Relaxed structures from a DFT study of these cases:
- the Mn-Mn pair (Mn on Al's site) in Al (Fm-3m); 108-site supercell
- Mn on Al's site in Al (Fm-3m); 108-site supercell

They can include metastable forms, forms that only their symmetry keeps from distorting, and reference structures, such as a clean host or a free molecule. Many lattices were held, and may come from another functional. Learned potentials proposed many of the starting structures, and made any amorphous part.

A supercell with Mn in place of Al and Mn in place of Al (106 Al and 2 Mn atoms, net moment 4.8 μB), relaxed in r2SCAN:
108
Lattice="0 0 11.9621 11.9621 0 0 0 11.9621 0" pbc="T T T"
Al 3.974 -0.001 0
Al 11.949 0.032 0
Al 2.007 1.994 0
Al 5.994 1.962 0
Mn 9.982 2.008 0
Al 3.989 3.987 0
Al 8.007 3.974 0
Al 11.937 3.962 0
Al 1.995 5.982 0
Al 5.982 5.979 0
Al 9.969 5.994 0
Al -0.001 7.977 0
Al 3.986 7.973 0
Al 7.974 7.962 0
Al 1.992 9.969 0
Al 6.006 9.994 0
Al 9.936 9.982 0
Mn 7.961 11.948 0
Al 9.932 0.036 1.911
Al 8.011 1.958 1.911
Al 1.984 0.009 1.986
Al 6.012 0.006 1.964
Al 3.997 1.985 1.986
Al 11.931 1.988 1.964
Al 1.987 3.98 1.989
Al 6.001 3.967 1.975
Al 9.963 3.956 1.964
Al 3.986 5.982 2.002
Al 7.984 5.971 1.986
Al 11.955 5.974 1.989
Al 1.995 7.974 2.002
Al 5.989 7.982 1.989
Al 9.959 7.985 1.986
Al 3.994 9.976 1.989
Al 7.98 10 1.964
Al 11.942 9.989 1.975
Al 7.985 0.01 3.989
Al 11.948 0.01 3.975
Al 1.995 1.998 3.99
Al 5.995 1.984 3.975
Al 9.958 1.983 3.989
Al 3.991 3.988 3.987
Al 7.985 3.973 3.975
Al 11.954 3.979 3.983
Al 1.993 5.98 3.989
Al 5.981 5.978 3.987
Al 9.972 5.983 3.99
Al 0 7.978 3.987
Al 3.988 7.975 3.989
Al 7.971 7.973 3.99
Al 1.99 9.968 3.987
Al 5.989 9.977 3.983
Al 9.958 9.983 3.975
Al 3.986 11.958 3.99
Al 9.967 0.002 5.981
Al -0.001 1.998 5.981
Al 3.99 1.996 5.981
Al 7.976 1.992 5.981
Al 1.998 3.992 5.981
Al 5.979 3.99 5.981
Al 9.973 3.987 5.981
Al 0.005 5.985 5.981
Al 3.985 5.983 5.981
Al 7.972 5.979 5.981
Al 1.996 7.973 5.981
Al 5.976 7.971 5.981
Al 9.971 7.977 5.981
Al 0.002 9.966 5.981
Al 3.983 9.963 5.981
Al 7.971 9.969 5.981
Al 1.991 11.959 5.981
Al 5.982 11.958 5.981
Al 7.985 0.01 7.973
Al 11.948 0.01 7.987
Al 1.995 1.998 7.972
Al 5.995 1.984 7.987
Al 9.958 1.983 7.973
Al 3.991 3.988 7.975
Al 7.985 3.973 7.987
Al 11.954 3.979 7.979
Al 1.993 5.98 7.973
Al 5.981 5.978 7.975
Al 9.972 5.983 7.972
Al 0 7.978 7.975
Al 3.988 7.975 7.973
Al 7.971 7.973 7.972
Al 1.99 9.968 7.975
Al 5.989 9.977 7.979
Al 9.958 9.983 7.987
Al 3.986 11.958 7.972
Al 1.984 0.009 9.976
Al 6.012 0.006 9.998
Al 3.997 1.985 9.976
Al 11.931 1.988 9.998
Al 1.987 3.98 9.973
Al 6.001 3.967 9.987
Al 9.963 3.956 9.998
Al 3.986 5.982 9.961
Al 7.984 5.971 9.976
Al 11.955 5.974 9.973
Al 1.995 7.974 9.961
Al 5.989 7.982 9.973
Al 9.959 7.985 9.976
Al 3.994 9.976 9.973
Al 7.98 10 9.998
Al 11.942 9.989 9.987
Al 9.932 0.036 10.052
Al 8.011 1.958 10.052

A supercell with Mn in place of Al and Mn in place of Al (106 Al and 2 Mn atoms, net moment 5.1 μB), relaxed in r2SCAN:
108
Lattice="0 0 11.9621 11.9621 0 0 0 11.9621 0" pbc="T T T"
Al 0.018 0.001 0
Al 3.969 0.001 0
Al 1.994 1.995 0
Al 6.01 1.96 0
Al 9.94 1.96 0
Al 3.99 3.987 0
Al 7.975 3.987 0
Al 11.959 3.987 0
Al 1.994 5.979 0
Al 6.01 6.015 0
Al 9.94 6.015 0
Al 0.018 7.973 0
Al 3.969 7.973 0
Mn 7.975 7.991 0
Al 1.994 9.968 0
Al 6.021 9.968 0
Al 9.928 9.968 0
Mn 7.975 11.946 0
Al 1.994 0.002 1.998
Al 3.995 1.985 1.989
Al 7.975 1.96 1.965
Al 11.955 1.985 1.989
Al 1.994 3.987 2.003
Al 5.998 3.987 1.977
Al 9.952 3.987 1.977
Al 3.995 5.99 1.989
Al 7.975 6.015 1.965
Al 11.955 5.99 1.989
Al 1.994 7.973 1.998
Al 6.018 7.985 1.957
Al 9.931 7.985 1.957
Al 4.002 9.968 1.978
Al 7.975 9.968 1.954
Al 11.948 9.968 1.978
Al 6.018 11.951 1.957
Al 9.931 11.951 1.957
Al -0.001 0 3.987
Al 3.988 0 3.987
Al 7.975 0.001 4.005
Al 1.994 1.998 3.991
Al 5.986 1.985 3.98
Al 9.964 1.985 3.98
Al 3.989 3.987 3.986
Al 7.975 3.987 3.985
Al 11.961 3.987 3.986
Al 1.994 5.977 3.991
Al 5.986 5.99 3.98
Al 9.964 5.99 3.98
Al -0.001 7.975 3.987
Al 3.988 7.975 3.987
Al 7.975 7.973 4.005
Al 1.994 9.968 3.992
Al 5.997 9.968 3.973
Al 9.952 9.968 3.973
Al 1.994 0.002 5.981
Al 5.977 0.002 5.981
Al 9.972 0.002 5.981
Al 0.003 1.998 5.981
Al 3.984 1.998 5.981
Al 7.975 1.995 5.981
Al 1.994 3.987 5.981
Al 5.972 3.987 5.981
Al 9.978 3.987 5.981
Al 0.003 5.977 5.981
Al 3.984 5.977 5.981
Al 7.975 5.979 5.981
Al 1.994 7.973 5.981
Al 5.977 7.973 5.981
Al 9.972 7.973 5.981
Al 0.005 9.968 5.981
Al 3.983 9.968 5.981
Al 7.975 9.968 5.981
Al -0.001 0 7.975
Al 3.988 0 7.975
Al 7.975 0.001 7.957
Al 1.994 1.998 7.972
Al 5.986 1.985 7.982
Al 9.964 1.985 7.982
Al 3.989 3.987 7.976
Al 7.975 3.987 7.977
Al 11.961 3.987 7.976
Al 1.994 5.977 7.972
Al 5.986 5.99 7.982
Al 9.964 5.99 7.982
Al -0.001 7.975 7.975
Al 3.988 7.975 7.975
Al 7.975 7.973 7.957
Al 1.994 9.968 7.97
Al 5.997 9.968 7.989
Al 9.952 9.968 7.989
Al 1.994 0.002 9.964
Al 3.995 1.985 9.973
Al 7.975 1.96 9.997
Al 11.955 1.985 9.973
Al 1.994 3.987 9.959
Al 5.998 3.987 9.985
Al 9.952 3.987 9.985
Al 3.995 5.99 9.973
Al 7.975 6.015 9.997
Al 11.955 5.99 9.973
Al 1.994 7.973 9.964
Al 6.018 7.985 10.005
Al 9.931 7.985 10.005
Al 4.002 9.968 9.984
Al 7.975 9.968 10.009
Al 11.948 9.968 9.984
Al 6.018 11.951 10.005
Al 9.931 11.951 10.005

A supercell with Mn in place of Al and Mn in place of Al (106 Al and 2 Mn atoms, net moment 4.7 μB), relaxed in r2SCAN:
108
Lattice="0 0 11.9621 11.9621 0 0 0 11.9621 0" pbc="T T T"
Al 6.01 1.96 0
Al 5.981 5.982 0.006
Al -0.001 7.977 -0.001
Al 3.988 7.975 0.005
Al 7.974 7.959 0.005
Al 6.009 9.996 0.005
Mn 7.968 11.958 0.004
Al 1.983 0.009 1.982
Al 9.945 0.009 1.952
Al 3.995 1.985 1.983
Al 7.977 1.959 1.958
Al 11.954 1.984 1.998
Al 1.984 3.98 1.988
Al 5.991 3.982 1.986
Al 9.968 3.968 1.974
Al 0.001 5.98 1.996
Al 3.985 5.98 1.997
Al 7.975 5.978 1.993
Al 1.998 7.974 1.999
Al 5.989 7.983 1.988
Al 9.955 7.982 1.986
Al 3.994 9.978 1.984
Al 7.976 9.995 1.967
Al 11.952 9.981 1.981
Al 6.009 11.957 1.966
Al -0.001 0.001 3.985
Al 1.993 1.999 3.988
Al 5.992 1.983 3.978
Al 9.96 1.983 3.977
Al 0 3.986 3.985
Al 3.99 3.991 3.986
Al 7.974 3.99 3.986
Al 1.999 5.984 3.988
Al 5.975 5.982 3.99
Al 9.968 5.983 3.99
Al -0.001 7.977 3.985
Al 3.99 7.975 3.987
Al 7.972 7.973 3.99
Al 1.998 9.963 3.988
Al 5.989 9.974 3.979
Al 9.955 9.976 3.98
Al 3.988 11.958 3.987
Al 7.974 11.957 4.003
Al 1.983 0.01 5.991
Al 9.977 0.011 5.992
Al 0.001 1.998 5.965
Al 3.986 1.998 5.981
Al 7.975 1.992 5.983
Al 1.986 3.981 5.989
Al 5.977 3.993 5.98
Al 9.981 3.98 5.989
Al 0.003 5.983 5.979
Al 3.984 5.981 5.981
Al 7.976 5.979 5.983
Al 1.999 7.974 5.979
Al 5.975 7.972 5.98
Al 9.968 7.972 5.979
Al 0.001 9.966 5.982
Al 3.985 9.965 5.982
Al 7.975 9.969 5.984
Al 5.981 11.957 5.98
Al 3.979 0.009 7.985
Al 7.983 0.009 7.971
Al 11.96 0.034 8.01
Al 1.966 1.998 8.002
Al 5.992 1.985 7.986
Al 9.992 1.985 8.016
Al -0.001 3.961 8.001
Al 3.98 3.978 7.985
Al 7.984 3.975 7.987
Al 1.986 5.973 7.981
Al 5.977 5.982 7.969
Al 9.981 5.973 7.982
Al 0 7.977 7.976
Al 3.99 7.976 7.971
Al 7.974 7.976 7.972
Al 1.984 9.974 7.982
Al 5.991 9.976 7.98
Al 9.968 9.988 7.994
Al 1.965 0.033 9.968
Al 6.01 0 10.002
Al 9.968 0.034 10.003
Mn 0.007 1.998 9.964
Al 4.013 1.985 9.977
Al 7.962 1.957 10.005
Al 9.992 3.946 9.977
Al 1.966 3.96 9.964
Al 5.992 3.976 9.977
Al 0.001 5.997 9.964
Al 3.986 5.981 9.964
Al 7.975 5.979 9.97
Al 1.993 7.974 9.963
Al 5.992 7.984 9.979
Al 9.96 7.986 9.979
Al 3.995 9.979 9.977
Al 7.977 10.004 10.003
Al 11.954 9.965 9.978
Al 0.013 0.036 11.926
Al 1.965 1.994 11.929
Al 9.968 1.959 11.928
Al 11.96 3.952 11.928
Al 3.961 0.009 11.953
Al 3.979 3.977 11.953
Al 7.983 3.991 11.953
Al 1.983 5.972 11.952
Al 9.977 5.97 11.951
Al 1.983 9.98 11.954
Al 9.945 10.01 11.953

A supercell with Mn in place of Al and Mn in place of Al (106 Al and 2 Mn atoms), relaxed in r2SCAN:
108
Lattice="0 0 11.9621 11.9621 0 0 0 11.9621 0" pbc="T T T"
Al 6.015 1.959 0.001
Al 5.983 5.982 0.005
Al 3.99 7.976 0.006
Al 7.974 7.96 0.005
Al 11.96 7.977 0
Al 6.015 9.999 0.004
Mn 7.987 11.961 0.002
Al 1.985 0.009 1.984
Al 9.947 0.007 1.954
Al 3.996 1.984 1.983
Al 7.98 1.958 1.956
Al 11.953 1.983 1.998
Al 1.983 3.979 1.987
Al 5.992 3.981 1.985
Al 9.968 3.969 1.975
Al 0.001 5.979 1.996
Al 3.985 5.979 1.998
Al 7.976 5.978 1.993
Al 1.998 7.973 2.001
Al 5.991 7.983 1.988
Al 9.956 7.982 1.987
Al 3.997 9.979 1.983
Al 7.979 9.997 1.965
Al 11.952 9.981 1.982
Al 6.015 11.958 1.963
Al 11.96 0 3.985
Al 1.992 1.999 3.988
Al 5.992 1.984 3.978
Al 9.959 1.983 3.977
Al -0.001 3.987 3.985
Al 3.99 3.991 3.985
Al 7.974 3.989 3.986
Al 1.999 5.982 3.99
Al 5.976 5.984 3.989
Al 9.968 5.983 3.989
Al 3.993 7.976 3.986
Al 7.973 7.973 3.989
Al 11.96 7.976 3.986
Al 1.998 9.961 3.989
Al 5.991 9.974 3.979
Al 9.956 9.975 3.98
Al 3.99 11.956 3.986
Al 7.974 11.957 4.003
Al 1.982 0.009 5.99
Al 9.978 0.011 5.991
Al 0.001 1.998 5.966
Al 3.985 2 5.982
Al 7.977 1.994 5.984
Al 1.984 3.981 5.99
Al 5.976 3.995 5.979
Al 9.981 3.981 5.989
Al 0.002 5.983 5.979
Al 3.982 5.98 5.982
Al 7.977 5.979 5.983
Al 1.999 7.972 5.98
Al 5.976 7.973 5.978
Al 9.968 7.973 5.979
Al 0.001 9.966 5.983
Al 3.985 9.965 5.983
Al 7.976 9.969 5.984
Al 5.983 11.957 5.981
Al 3.979 0.01 7.986
Al 7.984 0.01 7.97
Al 11.957 0.035 8.012
Al 1.96 1.998 8.006
Al 5.99 1.985 7.985
Al 9.99 1.987 8.015
Al 3.977 3.977 7.985
Al 7.984 3.975 7.987
Al 11.958 3.959 8.003
Al 1.984 5.972 7.981
Al 5.976 5.983 7.967
Al 9.981 5.973 7.981
Al -0.001 7.977 7.976
Al 3.99 7.977 7.971
Al 7.974 7.977 7.973
Al 1.983 9.975 7.983
Al 5.992 9.977 7.981
Al 9.968 9.987 7.993
Al 1.96 0.035 9.968
Al 6.015 -0.001 10.003
Al 9.968 0.031 9.999
Al 4.011 1.984 9.978
Al 7.962 1.96 10.002
Mn 11.949 1.995 9.967
Al 9.99 3.947 9.975
Al 1.96 3.956 9.964
Al 5.99 3.978 9.977
Al 0.001 5.996 9.964
Al 3.985 5.98 9.962
Al 7.977 5.979 9.969
Al 1.992 7.974 9.963
Al 5.992 7.984 9.978
Al 9.959 7.985 9.979
Al 3.996 9.979 9.978
Al 7.98 10.006 10.004
Al 11.953 9.964 9.979
Al 0.013 0.034 11.929
Al 1.96 1.995 11.927
Al 9.968 1.963 11.931
Al 11.957 3.95 11.927
Al 3.963 0.01 11.952
Al 3.979 3.977 11.953
Al 7.984 3.992 11.952
Al 1.982 5.972 11.953
Al 9.978 5.971 11.951
Al 1.985 9.978 11.953
Al 9.947 10.008 11.956

A supercell with Mn in place of Al and Mn in place of Al (106 Al and 2 Mn atoms), relaxed in r2SCAN:
108
Lattice="0 0 11.9621 11.9621 0 0 0 11.9621 0" pbc="T T T"
Al 0.012 0.001 0
Al 3.975 0.001 0
Mn 7.975 0.001 0
Al 1.994 1.993 0
Al 6.013 1.959 0
Al 9.937 1.959 0
Al 3.994 3.987 0
Al 7.975 3.987 0
Al 11.956 3.987 0
Al 1.994 5.981 0
Al 6.013 6.016 0
Al 9.937 6.016 0
Al 0.012 7.974 0
Al 3.975 7.974 0
Mn 7.975 7.974 0
Al 1.994 9.968 0
Al 6.028 9.968 0
Al 9.921 9.968 0
Al 7.975 9.968 1.947
Al 1.994 0.002 1.998
Al 3.996 1.984 1.988
Al 7.975 1.959 1.962
Al 11.954 1.984 1.988
Al 1.994 3.987 2.002
Al 5.998 3.987 1.977
Al 9.951 3.987 1.977
Al 3.996 5.991 1.988
Al 7.975 6.016 1.962
Al 11.954 5.991 1.988
Al 1.994 7.972 1.998
Al 6.016 7.983 1.958
Al 9.933 7.983 1.958
Al 4.004 9.968 1.977
Al 11.945 9.968 1.977
Al 6.016 11.954 1.958
Al 9.933 11.954 1.958
Al 3.989 -0.001 3.986
Al 7.975 0.001 4
Al 11.96 -0.001 3.986
Al 1.994 1.999 3.99
Al 5.987 1.984 3.979
Al 9.962 1.984 3.979
Al 3.991 3.987 3.984
Al 7.975 3.987 3.981
Al 11.958 3.987 3.984
Al 1.994 5.976 3.99
Al 5.987 5.991 3.979
Al 9.962 5.991 3.979
Al 3.989 7.975 3.986
Al 7.975 7.974 4
Al 11.96 7.975 3.986
Al 1.994 9.968 3.992
Al 5.998 9.968 3.971
Al 9.951 9.968 3.971
Al 1.994 0.001 5.981
Al 5.976 0.002 5.981
Al 9.973 0.002 5.981
Al 0.002 1.999 5.981
Al 3.985 1.999 5.981
Al 7.975 1.993 5.981
Al 1.994 3.987 5.981
Al 5.973 3.987 5.981
Al 9.977 3.987 5.981
Al 0.002 5.976 5.981
Al 3.985 5.976 5.981
Al 7.975 5.981 5.981
Al 1.994 7.974 5.981
Al 5.976 7.972 5.981
Al 9.973 7.972 5.981
Al 0.004 9.968 5.981
Al 3.983 9.968 5.981
Al 7.975 9.968 5.981
Al 3.989 -0.001 7.977
Al 7.975 0.001 7.962
Al 11.96 -0.001 7.977
Al 1.994 1.999 7.972
Al 5.987 1.984 7.983
Al 9.962 1.984 7.983
Al 3.991 3.987 7.978
Al 7.975 3.987 7.981
Al 11.958 3.987 7.978
Al 1.994 5.976 7.972
Al 5.987 5.991 7.983
Al 9.962 5.991 7.983
Al 3.989 7.975 7.977
Al 7.975 7.974 7.962
Al 11.96 7.975 7.977
Al 1.994 9.968 7.97
Al 5.998 9.968 7.991
Al 9.951 9.968 7.991
Al 1.994 0.002 9.964
Al 3.996 1.984 9.975
Al 7.975 1.959 10
Al 11.954 1.984 9.975
Al 1.994 3.987 9.96
Al 5.998 3.987 9.986
Al 9.951 3.987 9.986
Al 3.996 5.991 9.975
Al 7.975 6.016 10
Al 11.954 5.991 9.975
Al 1.994 7.972 9.964
Al 6.016 7.983 10.004
Al 9.933 7.983 10.004
Al 4.004 9.968 9.985
Al 7.975 9.968 10.016
Al 11.945 9.968 9.985
Al 6.016 11.954 10.004
Al 9.933 11.954 10.004

A supercell with Mn in place of Al and Mn in place of Al (106 Al and 2 Mn atoms), relaxed in r2SCAN:
108
Lattice="0 0 11.9621 11.9621 0 0 0 11.9621 0" pbc="T T T"
Al 3.973 -0.001 0
Al 11.941 0.039 0
Al 2.008 1.994 0
Al 6.002 1.955 0
Mn 10.016 2.041 0
Al 3.996 3.985 0
Al 8.014 3.966 0
Al 11.944 3.969 0
Al 1.994 5.982 0
Al 5.984 5.972 0
Al 9.969 5.995 0
Al 3.987 7.974 0
Al 7.974 7.961 0
Al 11.959 7.984 0
Al 1.985 9.971 0
Al 5.999 9.987 0
Al 9.929 9.99 0
Mn 7.927 11.915 0
Al 9.929 0.039 1.905
Al 8.014 1.954 1.905
Al 1.979 0.009 1.984
Al 6.01 0 1.963
Al 4.002 1.985 1.984
Al 11.934 1.994 1.963
Al 1.989 3.98 1.988
Al 6.004 3.965 1.976
Al 9.969 3.959 1.963
Al 3.987 5.981 2.001
Al 7.984 5.967 1.984
Al 11.955 5.976 1.988
Al 1.994 7.975 2.001
Al 5.988 7.979 1.988
Al 9.96 7.989 1.984
Al 3.992 9.975 1.988
Al 7.974 9.997 1.963
Al 11.939 9.991 1.976
Al 7.984 0.009 3.987
Al 11.945 0.01 3.971
Al 1.995 1.997 3.987
Al 5.999 1.983 3.971
Al 9.96 1.985 3.987
Al 3.991 3.987 3.986
Al 7.985 3.97 3.971
Al 11.955 3.98 3.981
Al 1.991 5.978 3.988
Al 5.982 5.977 3.986
Al 9.972 5.982 3.987
Al -0.001 7.979 3.986
Al 3.99 7.978 3.988
Al 7.971 7.974 3.987
Al 1.99 9.969 3.986
Al 5.988 9.975 3.981
Al 9.958 9.986 3.971
Al 3.986 11.959 3.987
Al 9.967 0.002 5.981
Al 0.001 2 5.981
Al 3.991 1.996 5.981
Al 7.976 1.992 5.981
Al 1.999 3.992 5.981
Al 5.979 3.99 5.981
Al 9.975 3.988 5.981
Al 0.005 5.986 5.981
Al 3.985 5.983 5.981
Al 7.972 5.978 5.981
Al 1.996 7.973 5.981
Al 5.977 7.97 5.981
Al 9.971 7.978 5.981
Al 0.002 9.966 5.981
Al 3.982 9.964 5.981
Al 7.968 9.968 5.981
Al 1.99 11.96 5.981
Al 5.98 11.956 5.981
Al 7.984 0.009 7.975
Al 11.945 0.01 7.991
Al 1.995 1.997 7.975
Al 5.999 1.983 7.991
Al 9.96 1.985 7.975
Al 3.991 3.987 7.976
Al 7.985 3.97 7.991
Al 11.955 3.98 7.981
Al 1.991 5.978 7.974
Al 5.982 5.977 7.976
Al 9.972 5.982 7.975
Al -0.001 7.979 7.976
Al 3.99 7.978 7.974
Al 7.971 7.974 7.975
Al 1.99 9.969 7.976
Al 5.988 9.975 7.981
Al 9.958 9.986 7.991
Al 3.986 11.959 7.975
Al 1.979 0.009 9.978
Al 6.01 0 9.999
Al 4.002 1.985 9.978
Al 11.934 1.994 9.999
Al 1.989 3.98 9.974
Al 6.004 3.965 9.986
Al 9.969 3.959 9.999
Al 3.987 5.981 9.961
Al 7.984 5.967 9.978
Al 11.955 5.976 9.974
Al 1.994 7.975 9.961
Al 5.988 7.979 9.974
Al 9.96 7.989 9.978
Al 3.992 9.975 9.974
Al 7.974 9.997 9.999
Al 11.939 9.991 9.986
Al 9.929 0.039 10.057
Al 8.014 1.954 10.057
